Relaxed crystal structures

Y5In2O2 (Imma), relaxed in r2SCAN+rVV10:
{"group": "Imma", "cell": {"a": 6.713, "b": 18.565, "c": 6.762}, "sites": [["Y", "4c", 0.25, 0.25, 0.25], ["Y", "8g", 0.25, 0.0086, 0.25], ["Y", "8h", 0, 0.137, 0.9394], ["In", "8h", 0, 0.1243, 0.4825], ["O", "4a", 0, 0, 0], ["O", "4e", 0, 0.25, 0.0312]]}

Y4RhAg (F-43m), relaxed in r2SCAN+rVV10:
{"group": "F-43m", "cell": {"a": 13.43}, "sites": [["Y", "16e", 0.103, 0.103, 0.103], ["Y", "24f", 0.314, 0, 0], ["Y", "24g", 0.5616, 0.25, 0.25], ["Rh", "16e", 0.8933, 0.8933, 0.8933], ["Ag", "16e", 0.3306, 0.3306, 0.3306]]}

Y2ReAl3 (P63/mmc), relaxed in r2SCAN+rVV10:
{"group": "P6_3/mmc", "cell": {"a": 5.501, "c": 8.872}, "sites": [["Y", "4f", "1/3", "2/3", 0.0508], ["Re", "2a", 0, 0, 0], ["Al", "6h", 0.8389, 0.6778, 0.25]]}

YZrSn (I4/mmm), relaxed in r2SCAN+rVV10:
{"group": "I4/mmm", "cell": {"a": 4.354, "c": 16.5}, "sites": [["Y", "4e", 0, 0, 0.325], ["Zr", "4c", 0, 0.5, 0], ["Sn", "4e", 0, 0, 0.1315]]}

YSi2 (I41/amd), relaxed in r2SCAN+rVV10:
{"group": "I4_1/amd", "origin": 2, "cell": {"a": 3.997, "c": 14.313}, "sites": [["Y", "4a", 0, 0.75, 0.125], ["Si", "8e", 0, 0.25, 0.2922]]}

YAlSi (I41md), no spin, relaxed in r2SCAN+rVV10:
{"group": "I4_1md", "cell": {"a": 4.096, "c": 14.422}, "sites": [["Y", "4a", 0, 0, 0], ["Al", "4a", 0, 0, 0.584], ["Si", "4a", 0, 0, 0.4191]]}

Y5Ge2Sb2 (Cmce), relaxed in r2SCAN+rVV10:
{"group": "Cmce", "cell": {"a": 15.067, "b": 7.909, "c": 7.931}, "sites": [["Y", "4a", 0, 0, 0], ["Y", "16g", 0.1271, 0.1625, 0.3384], ["Ge", "8f", 0, 0.1418, 0.6405], ["Sb", "8d", 0.2043, 0, 0]]}

Y2ReAl3 (R-3m), relaxed in r2SCAN+rVV10:
{"group": "R-3m", "cell": {"a": 5.491, "c": 13.264}, "sites": [["Y", "6c", 0, 0, 0.3717], ["Re", "3a", 0, 0, 0], ["Al", "9d", 0.5, 0, 0.5]]}
